Relaxed structures from a DFT study of Sn on Ge's site at the 90° Shockley partial in Ge (Fd-3m)

They can include metastable forms and reference structures, such as a clean host or a free molecule. Learned potentials proposed many of the starting structures, and made any amorphous part.

The host alone in the dipole's cell (Ge576), relaxed in r2SCAN:
576
Lattice="19.6666 -19.7399 -0.006 21.9507 19.7399 -0.0039 0 0 16.0607" pbc="T T T"
Ge 17.186 -13.557 0.049
Ge 24.105 -13.558 0.039
Ge 19.497 -12.735 0.037
Ge 26.371 -12.688 0.027
Ge 12.456 -10.28 0.035
Ge 14.795 -9.447 -0.001
Ge 10.131 -6.039 0.05
Ge 32.077 6.051 0.046
Ge 27.413 9.459 -0.003
Ge 29.753 10.292 0.032
Ge 15.836 12.699 0.032
Ge 22.71 12.747 0.039
Ge 18.103 13.57 0.042
Ge 25.022 13.569 0.049
Ge 21.936 -16.854 0.101
Ge 17.29 -16.018 0.093
Ge 7.798 -6.943 0.056
Ge 10.119 -3.516 0.072
Ge 33.169 -3.018 0.109
Ge 5.274 -2.867 0.116
Ge 36.934 2.88 0.109
Ge 9.039 3.029 0.115
Ge 32.089 3.528 0.067
Ge 4.539 3.729 0.1
Ge 34.409 6.955 0.05
Ge 18.001 16.023 0.099
Ge 24.918 16.03 0.094
Ge 20.271 16.867 0.104
Ge 39.625 -0.412 0.196
Ge 2.583 0.424 0.203
Ge 4.939 -0.407 0.269
Ge 37.27 0.42 0.264
Ge 32.723 -0.639 0.544
Ge 9.485 0.65 0.548
Ge 30.346 -0.656 1.487
Ge 11.861 0.668 1.491
Ge 16.447 -0.414 1.762
Ge 23.4 -0.403 1.823
Ge 18.808 0.415 1.824
Ge 25.761 0.425 1.76
Ge 29.775 -10.224 1.934
Ge 32.088 -7.09 1.929
Ge 25.229 -6.987 1.938
Ge 20.665 -6.161 1.94
Ge 27.53 -6.183 1.914
Ge 20.776 -3.698 1.898
Ge 27.589 -3.744 1.872
Ge 13.729 -3.628 1.897
Ge 29.902 -3.037 1.859
Ge 16.132 -2.862 1.891
Ge 23.109 -2.855 1.886
Ge 19.099 2.867 1.887
Ge 26.075 2.874 1.888
Ge 12.307 3.049 1.862
Ge 28.479 3.64 1.894
Ge 21.432 3.71 1.898
Ge 14.62 3.755 1.876
Ge 14.678 6.194 1.917
Ge 21.543 6.172 1.941
Ge 16.979 6.998 1.941
Ge 10.12 7.101 1.935
Ge 12.432 10.236 1.94
Ge 22.956 -12.73 2.04
Ge 15.972 -10.27 2.011
Ge 22.918 -10.274 1.993
Ge 18.301 -9.452 1.995
Ge 11.288 -9.42 2.044
Ge 25.209 -9.432 1.98
Ge 18.335 -6.987 1.951
Ge 11.303 -6.91 2.045
Ge 34.358 -6.245 2.039
Ge 13.663 -6.113 1.959
Ge 28.545 6.125 1.956
Ge 7.85 6.257 2.046
Ge 30.905 6.922 2.042
Ge 23.873 6.999 1.951
Ge 17 9.443 1.983
Ge 30.919 9.432 2.041
Ge 23.907 9.464 1.996
Ge 19.29 10.287 1.995
Ge 26.236 10.282 2.009
Ge 19.251 12.742 2.043
Ge 18.48 -16.847 2.11
Ge 20.771 -16.017 2.1
Ge 13.671 -13.584 2.068
Ge 20.663 -13.56 2.051
Ge 15.996 -12.743 2.051
Ge 6.586 -6.144 2.069
Ge 34.298 -3.814 2.104
Ge 6.505 -3.669 2.109
Ge 36.52 -2.884 2.112
Ge 8.825 -2.768 2.119
Ge 33.383 2.778 2.114
Ge 5.687 2.897 2.119
Ge 35.702 3.68 2.102
Ge 7.909 3.826 2.111
Ge 26.211 12.755 2.05
Ge 21.544 13.573 2.053
Ge 21.436 16.029 2.103
Ge 23.727 16.859 2.111
Ge 1.47 -0.417 2.204
Ge 40.738 0.43 2.197
Ge 36.16 -0.432 2.296
Ge 6.049 0.445 2.301
Ge 8.429 -0.325 2.485
Ge 33.779 0.335 2.481
Ge 12.928 -0.311 3.573
Ge 29.28 0.322 3.57
Ge 26.881 -0.415 3.742
Ge 15.327 0.426 3.744
Ge 19.927 -0.417 3.838
Ge 22.28 0.429 3.837
Ge 28.629 -9.443 3.944
Ge 28.631 -7.025 3.926
Ge 30.946 -6.323 3.925
Ge 24.116 -6.145 3.94
Ge 30.95 -3.921 3.891
Ge 17.283 -3.697 3.905
Ge 24.22 -3.686 3.897
Ge 19.643 -2.872 3.901
Ge 26.539 -2.86 3.871
Ge 12.558 -2.76 3.897
Ge 29.649 2.772 3.893
Ge 15.67 2.872 3.875
Ge 22.566 2.884 3.901
Ge 17.988 3.697 3.899
Ge 24.926 3.709 3.902
Ge 11.257 3.933 3.895
Ge 18.092 6.157 3.943
Ge 11.262 6.334 3.931
Ge 13.577 7.035 3.93
Ge 13.579 9.454 3.949
Ge 26.371 -12.689 4.042
Ge 19.464 -10.273 4.008
Ge 26.339 -10.255 3.992
Ge 14.795 -9.447 4.014
Ge 21.775 -9.445 3.995
Ge 14.825 -6.963 3.971
Ge 21.806 -6.984 3.953
Ge 17.179 -6.163 3.954
Ge 25.029 6.175 3.953
Ge 20.402 6.997 3.953
Ge 27.383 6.975 3.968
Ge 20.433 9.457 3.997
Ge 27.413 9.459 4.012
Ge 15.869 10.266 3.996
Ge 22.744 10.285 4.009
Ge 29.753 10.292 4.048
Ge 15.836 12.7 4.047
Ge 21.936 -16.854 4.116
Ge 17.289 -16.018 4.109
Ge 17.186 -13.557 4.064
Ge 24.105 -13.558 4.054
Ge 19.497 -12.735 4.052
Ge 12.456 -10.28 4.05
Ge 7.799 -6.943 4.071
Ge 10.131 -6.04 4.065
Ge 10.119 -3.517 4.087
Ge 33.168 -3.017 4.124
Ge 5.274 -2.868 4.131
Ge 36.933 2.88 4.125
Ge 9.039 3.029 4.13
Ge 32.089 3.528 4.082
Ge 4.539 3.729 4.115
Ge 32.077 6.051 4.062
Ge 34.409 6.955 4.065
Ge 22.71 12.747 4.054
Ge 18.103 13.57 4.057
Ge 25.022 13.569 4.064
Ge 18.001 16.023 4.115
Ge 24.918 16.03 4.11
Ge 20.271 16.867 4.12
Ge 39.625 -0.412 4.211
Ge 2.583 0.424 4.218
Ge 4.938 -0.407 4.284
Ge 37.27 0.42 4.279
Ge 32.723 -0.639 4.56
Ge 9.486 0.651 4.563
Ge 30.347 -0.656 5.503
Ge 11.862 0.668 5.506
Ge 16.446 -0.413 5.777
Ge 23.4 -0.403 5.838
Ge 18.807 0.415 5.84
Ge 25.761 0.425 5.775
Ge 29.775 -10.225 5.949
Ge 32.088 -7.09 5.944
Ge 27.53 -6.183 5.929
Ge 20.776 -3.698 5.913
Ge 27.589 -3.743 5.888
Ge 13.729 -3.628 5.912
Ge 29.901 -3.037 5.874
Ge 16.133 -2.862 5.905
Ge 23.109 -2.855 5.901
Ge 19.1 2.867 5.902
Ge 26.076 2.874 5.903
Ge 12.306 3.049 5.877
Ge 28.479 3.64 5.909
Ge 21.432 3.711 5.913
Ge 14.62 3.755 5.891
Ge 14.679 6.194 5.933
Ge 15.972 -10.27 6.026
Ge 22.918 -10.274 6.008
Ge 18.301 -9.452 6.011
Ge 25.208 -9.432 5.994
Ge 18.335 -6.987 5.967
Ge 25.229 -6.986 5.953
Ge 20.665 -6.16 5.955
Ge 13.663 -6.113 5.974
Ge 28.545 6.125 5.971
Ge 21.542 6.173 5.956
Ge 16.979 6.998 5.956
Ge 23.873 6.999 5.966
Ge 10.12 7.101 5.95
Ge 16.999 9.444 5.998
Ge 23.907 9.465 6.011
Ge 12.432 10.236 5.954
Ge 19.29 10.287 6.01
Ge 26.236 10.282 6.024
Ge 18.48 -16.847 6.125
Ge 20.771 -16.017 6.115
Ge 13.671 -13.584 6.083
Ge 20.663 -13.56 6.066
Ge 15.996 -12.743 6.066
Ge 22.956 -12.73 6.055
Ge 11.289 -9.421 6.059
Ge 11.303 -6.911 6.06
Ge 34.358 -6.246 6.055
Ge 6.586 -6.144 6.084
Ge 34.298 -3.814 6.119
Ge 6.506 -3.669 6.125
Ge 36.52 -2.884 6.127
Ge 8.825 -2.767 6.135
Ge 33.383 2.778 6.129
Ge 5.687 2.897 6.134
Ge 35.701 3.681 6.118
Ge 7.909 3.825 6.126
Ge 7.85 6.257 6.061
Ge 30.904 6.922 6.056
Ge 30.92 9.432 6.056
Ge 19.252 12.742 6.058
Ge 26.211 12.755 6.065
Ge 21.545 13.573 6.068
Ge 21.436 16.029 6.118
Ge 23.727 16.859 6.126
Ge 1.47 -0.417 6.22
Ge 40.738 0.43 6.212
Ge 36.16 -0.432 6.311
Ge 6.049 0.445 6.315
Ge 8.429 -0.324 6.5
Ge 33.78 0.336 6.497
Ge 12.928 -0.311 7.589
Ge 29.28 0.322 7.586
Ge 26.881 -0.414 7.758
Ge 15.326 0.426 7.76
Ge 28.631 -7.025 7.941
Ge 30.946 -6.323 7.94
Ge 30.95 -3.921 7.906
Ge 17.282 -3.697 7.92
Ge 24.22 -3.686 7.913
Ge 19.643 -2.872 7.916
Ge 26.538 -2.86 7.887
Ge 12.559 -2.76 7.912
Ge 19.927 -0.418 7.853
Ge 22.281 0.43 7.852
Ge 29.649 2.772 7.909
Ge 15.67 2.871 7.89
Ge 22.565 2.884 7.916
Ge 17.988 3.697 7.914
Ge 24.926 3.709 7.917
Ge 11.258 3.932 7.91
Ge 11.262 6.334 7.946
Ge 13.577 7.036 7.945
Ge 19.464 -10.273 8.023
Ge 26.339 -10.254 8.007
Ge 14.795 -9.447 8.029
Ge 21.775 -9.445 8.01
Ge 28.629 -9.443 7.959
Ge 14.825 -6.962 7.986
Ge 21.806 -6.984 7.968
Ge 17.179 -6.163 7.969
Ge 24.116 -6.145 7.955
Ge 18.092 6.157 7.958
Ge 25.029 6.175 7.968
Ge 20.402 6.996 7.969
Ge 27.383 6.975 7.983
Ge 13.579 9.455 7.964
Ge 20.433 9.457 8.012
Ge 27.413 9.459 8.027
Ge 15.869 10.266 8.011
Ge 22.744 10.285 8.024
Ge 21.936 -16.854 8.131
Ge 17.289 -16.018 8.124
Ge 17.186 -13.557 8.08
Ge 24.105 -13.558 8.069
Ge 19.497 -12.735 8.068
Ge 26.371 -12.688 8.057
Ge 12.455 -10.28 8.066
Ge 7.798 -6.944 8.086
Ge 10.131 -6.04 8.08
Ge 10.119 -3.517 8.102
Ge 33.169 -3.017 8.139
Ge 5.274 -2.868 8.146
Ge 36.933 2.88 8.139
Ge 9.039 3.029 8.146
Ge 32.089 3.528 8.097
Ge 4.539 3.729 8.131
Ge 32.077 6.051 8.077
Ge 34.409 6.956 8.081
Ge 29.753 10.292 8.063
Ge 15.836 12.7 8.063
Ge 22.71 12.747 8.069
Ge 18.103 13.57 8.072
Ge 25.022 13.569 8.079
Ge 18.001 16.023 8.13
Ge 24.918 16.03 8.125
Ge 20.271 16.867 8.135
Ge 39.624 -0.411 8.227
Ge 2.583 0.424 8.233
Ge 4.939 -0.407 8.299
Ge 37.27 0.42 8.294
Ge 32.723 -0.639 8.575
Ge 9.485 0.651 8.579
Ge 30.347 -0.656 9.517
Ge 11.861 0.667 9.521
Ge 16.447 -0.413 9.793
Ge 25.761 0.425 9.791
Ge 27.53 -6.183 9.944
Ge 20.776 -3.698 9.928
Ge 27.589 -3.743 9.903
Ge 13.729 -3.628 9.928
Ge 29.902 -3.037 9.889
Ge 16.132 -2.862 9.921
Ge 23.109 -2.855 9.916
Ge 23.4 -0.403 9.853
Ge 18.808 0.415 9.855
Ge 19.099 2.867 9.917
Ge 26.075 2.875 9.918
Ge 12.307 3.048 9.892
Ge 28.479 3.64 9.924
Ge 21.432 3.71 9.928
Ge 14.62 3.755 9.906
Ge 14.678 6.194 9.948
Ge 15.972 -10.27 10.041
Ge 22.918 -10.274 10.023
Ge 29.775 -10.224 9.964
Ge 18.301 -9.452 10.026
Ge 25.209 -9.432 10.01
Ge 32.088 -7.089 9.96
Ge 18.335 -6.987 9.981
Ge 25.229 -6.987 9.968
Ge 20.665 -6.16 9.971
Ge 13.663 -6.113 9.989
Ge 28.545 6.125 9.986
Ge 21.542 6.172 9.971
Ge 16.979 6.998 9.971
Ge 23.873 6.999 9.981
Ge 10.12 7.101 9.966
Ge 17 9.443 10.014
Ge 23.907 9.464 10.026
Ge 12.432 10.236 9.97
Ge 19.29 10.287 10.025
Ge 26.236 10.282 10.039
Ge 18.48 -16.847 10.14
Ge 20.771 -16.017 10.13
Ge 13.671 -13.584 10.098
Ge 20.663 -13.56 10.081
Ge 15.996 -12.743 10.081
Ge 22.956 -12.73 10.07
Ge 11.288 -9.42 10.074
Ge 11.303 -6.91 10.075
Ge 34.359 -6.245 10.07
Ge 6.586 -6.144 10.1
Ge 34.298 -3.813 10.135
Ge 6.506 -3.669 10.139
Ge 36.52 -2.884 10.142
Ge 8.825 -2.767 10.149
Ge 33.383 2.778 10.144
Ge 5.687 2.897 10.149
Ge 35.702 3.68 10.133
Ge 7.909 3.826 10.141
Ge 7.849 6.257 10.076
Ge 30.904 6.922 10.072
Ge 30.919 9.433 10.071
Ge 19.252 12.742 10.074
Ge 26.212 12.755 10.08
Ge 21.544 13.572 10.083
Ge 21.436 16.029 10.133
Ge 23.727 16.859 10.141
Ge 1.47 -0.417 10.235
Ge 40.738 0.43 10.227
Ge 36.16 -0.432 10.326
Ge 6.049 0.445 10.331
Ge 8.429 -0.324 10.516
Ge 33.779 0.336 10.512
Ge 12.928 -0.311 11.604
Ge 29.281 0.322 11.6
Ge 26.881 -0.414 11.773
Ge 15.326 0.426 11.775
Ge 30.95 -3.921 11.922
Ge 17.283 -3.697 11.935
Ge 24.22 -3.686 11.927
Ge 19.643 -2.872 11.931
Ge 26.539 -2.86 11.902
Ge 12.559 -2.761 11.927
Ge 19.927 -0.417 11.868
Ge 22.28 0.429 11.868
Ge 29.649 2.772 11.923
Ge 15.67 2.872 11.905
Ge 22.565 2.884 11.931
Ge 17.988 3.697 11.929
Ge 24.926 3.709 11.933
Ge 11.257 3.932 11.925
Ge 19.464 -10.273 12.038
Ge 26.339 -10.255 12.022
Ge 14.795 -9.447 12.044
Ge 21.775 -9.445 12.025
Ge 28.629 -9.443 11.974
Ge 14.825 -6.962 12.001
Ge 21.806 -6.984 11.983
Ge 28.631 -7.024 11.956
Ge 30.946 -6.323 11.956
Ge 17.179 -6.164 11.984
Ge 24.117 -6.145 11.971
Ge 18.092 6.156 11.973
Ge 25.029 6.175 11.983
Ge 11.262 6.334 11.961
Ge 13.577 7.035 11.96
Ge 20.402 6.996 11.984
Ge 27.383 6.975 11.998
Ge 13.579 9.454 11.979
Ge 20.433 9.457 12.028
Ge 27.413 9.459 12.042
Ge 15.869 10.265 12.026
Ge 22.744 10.285 12.039
Ge 21.936 -16.854 12.146
Ge 17.289 -16.018 12.139
Ge 17.186 -13.557 12.095
Ge 24.104 -13.557 12.084
Ge 19.497 -12.735 12.083
Ge 26.371 -12.688 12.072
Ge 12.456 -10.28 12.081
Ge 7.799 -6.943 12.101
Ge 10.131 -6.04 12.096
Ge 10.119 -3.517 12.117
Ge 32.089 3.528 12.112
Ge 4.539 3.73 12.146
Ge 32.077 6.051 12.092
Ge 34.409 6.956 12.096
Ge 29.753 10.292 12.078
Ge 15.836 12.699 12.078
Ge 22.71 12.747 12.084
Ge 18.103 13.57 12.088
Ge 25.022 13.569 12.094
Ge 18.001 16.023 12.145
Ge 24.918 16.03 12.14
Ge 20.271 16.867 12.15
Ge 33.169 -3.017 12.155
Ge 5.274 -2.868 12.161
Ge 39.625 -0.412 12.242
Ge 2.583 0.424 12.248
Ge 36.933 2.88 12.155
Ge 9.039 3.03 12.161
Ge 4.938 -0.407 12.315
Ge 37.27 0.42 12.309
Ge 32.723 -0.639 12.591
Ge 9.486 0.652 12.594
Ge 30.346 -0.656 13.533
Ge 11.862 0.668 13.537
Ge 16.446 -0.413 13.808
Ge 25.761 0.425 13.806
Ge 20.776 -3.698 13.943
Ge 27.589 -3.743 13.918
Ge 13.729 -3.628 13.943
Ge 29.901 -3.037 13.905
Ge 16.133 -2.862 13.936
Ge 23.109 -2.855 13.932
Ge 23.4 -0.403 13.868
Ge 18.807 0.415 13.87
Ge 19.099 2.867 13.933
Ge 26.076 2.874 13.934
Ge 12.307 3.049 13.907
Ge 28.479 3.64 13.939
Ge 21.432 3.71 13.943
Ge 14.62 3.755 13.921
Ge 22.918 -10.274 14.038
Ge 29.776 -10.225 13.979
Ge 18.301 -9.452 14.041
Ge 25.208 -9.432 14.025
Ge 32.088 -7.09 13.975
Ge 18.335 -6.987 13.997
Ge 25.229 -6.987 13.983
Ge 20.666 -6.161 13.986
Ge 27.53 -6.183 13.959
Ge 13.663 -6.113 14.004
Ge 28.545 6.125 14.001
Ge 14.678 6.194 13.963
Ge 21.542 6.172 13.986
Ge 16.979 6.998 13.986
Ge 23.873 6.999 13.996
Ge 10.12 7.101 13.981
Ge 17 9.444 14.029
Ge 23.907 9.464 14.041
Ge 12.433 10.236 13.985
Ge 19.29 10.287 14.041
Ge 20.771 -16.017 14.145
Ge 13.671 -13.584 14.113
Ge 20.663 -13.56 14.097
Ge 15.996 -12.743 14.096
Ge 22.956 -12.73 14.085
Ge 15.972 -10.27 14.056
Ge 11.289 -9.421 14.089
Ge 11.303 -6.91 14.091
Ge 34.358 -6.246 14.085
Ge 6.586 -6.144 14.115
Ge 34.298 -3.814 14.15
Ge 35.702 3.681 14.148
Ge 7.849 6.257 14.092
Ge 30.905 6.922 14.087
Ge 30.92 9.432 14.087
Ge 26.236 10.282 14.055
Ge 19.252 12.742 14.089
Ge 26.211 12.755 14.095
Ge 21.545 13.572 14.098
Ge 21.436 16.029 14.149
Ge 18.48 -16.847 14.155
Ge 6.506 -3.669 14.155
Ge 36.52 -2.884 14.158
Ge 8.825 -2.767 14.165
Ge 40.739 0.43 14.243
Ge 33.383 2.779 14.159
Ge 5.687 2.897 14.164
Ge 7.909 3.826 14.157
Ge 23.727 16.859 14.156
Ge 1.47 -0.417 14.25
Ge 36.16 -0.432 14.341
Ge 6.049 0.445 14.346
Ge 8.429 -0.324 14.53
Ge 33.779 0.337 14.527
Ge 12.928 -0.31 15.619
Ge 29.28 0.322 15.616
Ge 26.881 -0.414 15.788
Ge 15.327 0.426 15.791
Ge 30.95 -3.922 15.937
Ge 24.22 -3.685 15.943
Ge 19.643 -2.872 15.947
Ge 26.539 -2.86 15.917
Ge 12.559 -2.76 15.942
Ge 19.928 -0.418 15.884
Ge 22.281 0.429 15.883
Ge 29.649 2.772 15.939
Ge 15.67 2.871 15.92
Ge 22.565 2.884 15.946
Ge 17.988 3.698 15.944
Ge 24.926 3.709 15.948
Ge 11.258 3.932 15.94
Ge 26.339 -10.254 16.037
Ge 21.775 -9.445 16.041
Ge 28.629 -9.443 15.989
Ge 14.825 -6.962 16.016
Ge 21.806 -6.984 15.998
Ge 28.631 -7.025 15.971
Ge 30.946 -6.323 15.971
Ge 17.179 -6.163 15.999
Ge 24.117 -6.145 15.986
Ge 17.282 -3.697 15.95
Ge 18.092 6.157 15.988
Ge 25.029 6.175 15.998
Ge 11.261 6.334 15.976
Ge 13.577 7.036 15.975
Ge 20.402 6.996 15.999
Ge 27.383 6.975 16.013
Ge 13.579 9.454 15.995
Ge 20.433 9.457 16.043
Ge 15.869 10.265 16.041
Ge 19.464 -10.273 16.054
Ge 22.744 10.285 16.054
